Relaxed crystal structures

MgTi (P4/nmm), relaxed in r2SCAN:
{"group": "P4/nmm", "origin": 2, "cell": {"a": 2.951, "c": 18.01}, "sites": [["Mg", "2c", 0.25, 0.25, 0.0671], ["Mg", "2c", 0.25, 0.25, 0.7973], ["Ti", "2c", 0.25, 0.25, 0.3344], ["Ti", "2c", 0.25, 0.25, 0.5589]]}

MgTi (Cmme), relaxed in PBEsol:
{"group": "Cmme", "cell": {"a": 3.881, "b": 4.226, "c": 9.291}, "sites": [["Mg", "4g", 0, 0.25, 0.1358], ["Ti", "4g", 0, 0.25, 0.603]]}

Mg (Fm-3m), no spin, relaxed in r2SCAN:
{"group": "Fm-3m", "cell": {"a": 4.497}, "sites": [["Mg", "4a", 0, 0, 0]]}
